Relaxed structures from a DFT study of CHOH adsorbed on Rh(111) precovered with 9.9 CO per nm²

They can include metastable forms and reference structures, such as a clean host or a free molecule. Learned potentials proposed many of the starting structures, and made any amorphous part.

A slab (C11H2O11Rh64), relaxed in rev-vdW-DF2 with the first 32 atoms held:
88
Lattice="10.7803 0 0 -5.3901 9.336 0 0 0 22.5" pbc="T T F"
Rh 0 1.556 6
Rh 2.695 1.556 6
Rh 5.39 1.556 6
Rh 8.085 1.556 6
Rh -1.347 3.89 6
Rh 1.347 3.89 6
Rh 4.043 3.89 6
Rh 6.738 3.89 6
Rh -2.695 6.224 6
Rh 0 6.224 6
Rh 2.695 6.224 6
Rh 5.39 6.224 6
Rh -4.043 8.558 6
Rh -1.348 8.558 6
Rh 1.348 8.558 6
Rh 4.043 8.558 6
Rh 1.347 0.778 8.2
Rh 4.043 0.778 8.2
Rh 6.738 0.778 8.2
Rh 9.433 0.778 8.2
Rh 0 3.112 8.2
Rh 2.695 3.112 8.2
Rh 5.39 3.112 8.2
Rh 8.085 3.112 8.2
Rh -1.347 5.446 8.2
Rh 1.347 5.446 8.2
Rh 4.043 5.446 8.2
Rh 6.738 5.446 8.2
Rh -2.695 7.78 8.2
Rh 0 7.78 8.2
Rh 2.695 7.78 8.2
Rh 5.39 7.78 8.2
Rh 5.379 0 10.369
Rh 10.768 0 10.375
Rh -1.355 2.346 10.364
Rh 1.343 2.342 10.377
Rh 4.034 2.343 10.356
Rh 6.735 2.344 10.381
Rh 0.005 4.665 10.38
Rh 2.692 4.672 10.374
Rh 5.392 4.672 10.38
Rh 8.078 4.668 10.382
Rh -1.353 7.007 10.384
Rh 1.333 7.007 10.364
Rh 4.039 6.997 10.355
Rh 6.733 7.004 10.368
Rh -2.692 9.332 10.371
Rh 2.704 9.332 10.368
Rh 4.034 8.562 12.521
Rh 2.686 1.541 12.638
Rh 5.402 1.543 12.647
Rh 8.087 1.544 12.639
Rh -1.347 3.898 12.641
Rh 4.045 3.869 12.564
Rh -2.695 6.221 12.633
Rh -4.043 8.568 12.643
Rh 1.351 8.568 12.62
Rh 0 1.548 12.657
Rh 1.376 3.896 12.652
Rh 6.713 3.904 12.667
Rh 0.001 6.219 12.65
Rh 2.725 6.226 12.696
Rh 5.354 6.238 12.731
Rh -1.35 8.558 12.662
C 4.041 2.327 14.024
C 1.218 0.734 14.114
C 6.788 0.778 14.088
C 9.43 2.291 14.076
C -1.335 5.416 14.102
C -3.984 7.029 14.082
C 1.284 7.038 14.052
C 4.037 6.515 14.236
C 6.648 3.949 14.517
C 1.441 3.953 14.503
C -1.353 8.593 14.518
O 4.06 7.842 14.694
H 3.973 5.801 15.076
O 4.035 2.424 15.203
O 1.335 7.071 15.241
O 1.261 0.744 15.289
O 6.798 0.75 15.268
O 9.419 2.315 15.255
O -1.346 5.423 15.279
O -3.95 7.027 15.263
H 3.331 8.001 15.341
O 1.483 3.992 15.649
O 6.616 3.974 15.664
O -1.347 8.613 15.663

A slab (C11H2O11Rh64), relaxed in rev-vdW-DF2 with the first 32 atoms held:
88
Lattice="10.7803 0 0 -5.3901 9.336 0 0 0 22.5" pbc="T T F"
Rh 0 1.556 6
Rh 2.695 1.556 6
Rh 5.39 1.556 6
Rh 8.085 1.556 6
Rh -1.347 3.89 6
Rh 1.347 3.89 6
Rh 4.043 3.89 6
Rh 6.738 3.89 6
Rh -2.695 6.224 6
Rh 0 6.224 6
Rh 2.695 6.224 6
Rh 5.39 6.224 6
Rh -4.043 8.558 6
Rh -1.348 8.558 6
Rh 1.348 8.558 6
Rh 4.043 8.558 6
Rh 1.347 0.778 8.2
Rh 4.043 0.778 8.2
Rh 6.738 0.778 8.2
Rh 9.433 0.778 8.2
Rh 0 3.112 8.2
Rh 2.695 3.112 8.2
Rh 5.39 3.112 8.2
Rh 8.085 3.112 8.2
Rh -1.347 5.446 8.2
Rh 1.347 5.446 8.2
Rh 4.043 5.446 8.2
Rh 6.738 5.446 8.2
Rh -2.695 7.78 8.2
Rh 0 7.78 8.2
Rh 2.695 7.78 8.2
Rh 5.39 7.78 8.2
Rh 2.687 0.009 10.373
Rh 5.384 0.003 10.355
Rh 8.091 0.002 10.38
Rh 10.769 0.007 10.374
Rh 1.348 2.333 10.382
Rh 4.031 2.337 10.373
Rh 6.743 2.329 10.379
Rh 9.425 2.333 10.383
Rh -0.003 4.675 10.383
Rh 2.683 4.674 10.374
Rh 5.386 4.67 10.355
Rh 8.082 4.67 10.363
Rh -1.341 7 10.379
Rh 1.348 6.996 10.38
Rh 4.04 7.003 10.366
Rh 6.734 7.005 10.355
Rh 5.388 6.225 12.473
Rh 1.327 8.569 12.535
Rh -0.005 1.558 12.64
Rh 2.69 1.559 12.647
Rh 5.384 1.573 12.634
Rh -1.345 3.888 12.635
Rh 1.343 3.893 12.64
Rh -1.366 8.554 12.634
Rh 8.081 1.534 12.666
Rh 4.053 3.901 12.666
Rh 6.722 3.902 12.651
Rh -2.714 6.231 12.651
Rh 0.016 6.237 12.666
Rh 2.724 6.253 12.742
Rh -4.047 8.543 12.666
Rh 4.031 8.517 12.742
C 0.02 9.324 13.985
C -0.02 3.122 14.096
C 5.391 3.219 14.114
C 2.715 4.633 14.099
C 8.027 4.701 14.077
C -2.788 7.725 14.114
C -5.35 9.335 14.099
C 3.507 7.311 14.361
C 2.731 1.534 14.504
C 8.094 1.535 14.517
C 0.022 6.225 14.517
H 4.392 6.8 14.791
H 1.959 8.204 15.161
O 0.153 9.247 15.168
O 0.065 0.036 15.278
O -0.018 3.121 15.272
O 5.399 3.171 15.289
O 2.696 4.593 15.278
O 8.059 4.682 15.254
O -2.742 7.742 15.289
O 2.787 7.726 15.4
O 2.764 1.515 15.649
O 8.103 1.537 15.664
O 0.025 6.215 15.664

A slab (C11H2O11Rh64), relaxed in rev-vdW-DF2 with the first 32 atoms held:
88
Lattice="10.7803 0 0 -5.3901 9.336 0 0 0 22.5" pbc="T T F"
Rh 0 1.556 6
Rh 2.695 1.556 6
Rh 5.39 1.556 6
Rh 8.085 1.556 6
Rh -1.347 3.89 6
Rh 1.347 3.89 6
Rh 4.043 3.89 6
Rh 6.738 3.89 6
Rh -2.695 6.224 6
Rh 0 6.224 6
Rh 2.695 6.224 6
Rh 5.39 6.224 6
Rh -4.043 8.558 6
Rh -1.348 8.558 6
Rh 1.348 8.558 6
Rh 4.043 8.558 6
Rh 1.347 0.778 8.2
Rh 4.043 0.778 8.2
Rh 6.738 0.778 8.2
Rh 9.433 0.778 8.2
Rh 0 3.112 8.2
Rh 2.695 3.112 8.2
Rh 5.39 3.112 8.2
Rh 8.085 3.112 8.2
Rh -1.347 5.446 8.2
Rh 1.347 5.446 8.2
Rh 4.043 5.446 8.2
Rh 6.738 5.446 8.2
Rh -2.695 7.78 8.2
Rh 0 7.78 8.2
Rh 2.695 7.78 8.2
Rh 5.39 7.78 8.2
Rh 5.387 0.01 10.381
Rh 8.085 0.007 10.382
Rh 10.771 0 10.384
Rh 1.344 2.337 10.386
Rh 4.03 2.338 10.372
Rh 6.734 2.335 10.359
Rh 9.427 2.337 10.368
Rh -2.698 4.672 10.352
Rh 0.005 4.664 10.373
Rh 2.685 4.666 10.374
Rh 5.393 4.667 10.351
Rh -1.353 7.011 10.378
Rh 1.338 7.014 10.361
Rh 4.039 7.013 10.38
Rh 6.728 7.015 10.366
Rh -2.691 9.335 10.381
Rh 6.73 3.901 12.47
Rh -0.008 1.554 12.643
Rh 2.693 1.551 12.646
Rh -1.366 3.898 12.649
Rh 4.057 3.897 12.648
Rh -0.016 6.205 12.637
Rh 2.703 6.209 12.636
Rh 5.392 6.206 12.648
Rh 1.345 8.528 12.565
Rh -4.046 8.567 12.643
Rh -1.327 8.566 12.647
Rh 5.423 1.572 12.727
Rh 8.041 1.577 12.72
Rh 1.344 3.887 12.662
Rh -2.705 6.21 12.668
Rh 4.014 8.569 12.664
C 1.338 6.959 14.028
C 1.335 0.752 14.102
C -1.335 2.358 14.082
C 4.024 2.37 14.084
C -1.462 5.403 14.116
C 4.098 5.42 14.103
C 6.727 6.941 14.086
C 6.734 1.734 14.309
C 1.334 3.904 14.518
C -1.309 8.584 14.5
C 3.978 8.584 14.515
H 6.738 2.729 14.799
O 6.732 0.731 15.209
O 1.337 7.031 15.207
O 1.333 0.762 15.278
O -1.323 2.366 15.266
O 4.01 2.377 15.268
O -1.42 5.412 15.292
O 4.074 5.431 15.28
O 6.717 6.975 15.264
O -1.311 8.588 15.647
O 1.332 3.913 15.663
O 3.976 8.588 15.662
H 6.733 1.067 16.129

A slab (C11H2O11Rh64), relaxed in rev-vdW-DF2 with the first 32 atoms held:
88
Lattice="10.7803 0 0 -5.3901 9.336 0 0 0 22.5" pbc="T T F"
Rh 0 1.556 6
Rh 2.695 1.556 6
Rh 5.39 1.556 6
Rh 8.085 1.556 6
Rh -1.347 3.89 6
Rh 1.347 3.89 6
Rh 4.043 3.89 6
Rh 6.738 3.89 6
Rh -2.695 6.224 6
Rh 0 6.224 6
Rh 2.695 6.224 6
Rh 5.39 6.224 6
Rh -4.043 8.558 6
Rh -1.348 8.558 6
Rh 1.348 8.558 6
Rh 4.043 8.558 6
Rh 1.347 0.778 8.2
Rh 4.043 0.778 8.2
Rh 6.738 0.778 8.2
Rh 9.433 0.778 8.2
Rh 0 3.112 8.2
Rh 2.695 3.112 8.2
Rh 5.39 3.112 8.2
Rh 8.085 3.112 8.2
Rh -1.347 5.446 8.2
Rh 1.347 5.446 8.2
Rh 4.043 5.446 8.2
Rh 6.738 5.446 8.2
Rh -2.695 7.78 8.2
Rh 0 7.78 8.2
Rh 2.695 7.78 8.2
Rh 5.39 7.78 8.2
Rh 0.003 0.001 10.361
Rh 2.687 0.003 10.371
Rh -1.349 2.343 10.368
Rh 1.339 2.333 10.363
Rh 4.036 2.346 10.386
Rh 6.726 2.335 10.357
Rh -0.009 4.667 10.375
Rh 2.708 4.662 10.383
Rh 5.37 4.665 10.388
Rh 8.085 4.666 10.375
Rh -1.364 7.011 10.359
Rh 1.345 7.007 10.375
Rh 4.036 7.007 10.357
Rh 6.734 7 10.366
Rh -0.005 9.335 10.373
Rh 2.683 9.326 10.377
Rh 5.384 1.564 12.565
Rh 8.085 1.552 12.581
Rh 1.349 3.905 12.618
Rh 6.725 3.902 12.628
Rh -2.721 6.208 12.649
Rh -0.006 6.219 12.622
Rh 2.691 6.214 12.62
Rh -4.039 8.56 12.56
Rh -0.024 1.55 12.655
Rh 2.689 1.571 12.68
Rh -1.364 3.882 12.665
Rh 5.382 6.221 12.655
Rh -1.36 8.556 12.679
Rh 1.316 8.584 12.657
Rh 4.053 8.56 12.657
Rh 4.028 3.862 12.838
C 6.801 2.305 13.974
C 1.301 5.519 14.016
C -2.732 9.325 14.029
C 9.663 0.631 14.136
C 1.246 2.444 14.069
C 6.689 5.532 14.11
C -1.335 6.865 14.076
C 4.064 7.014 14.074
C -1.406 3.85 14.521
C 1.24 8.616 14.511
C 4.114 3.665 14.752
H 4.89 2.985 15.135
O 6.769 2.239 15.161
O 1.251 2.46 15.248
O 1.344 5.504 15.216
O -2.844 9.266 15.203
O 9.567 0.684 15.303
O 6.691 5.478 15.286
O -1.32 6.874 15.253
O 4.021 6.997 15.253
H 2.696 4.769 15.562
O -1.428 3.832 15.666
O 3.492 4.167 15.747
O 1.209 8.619 15.658
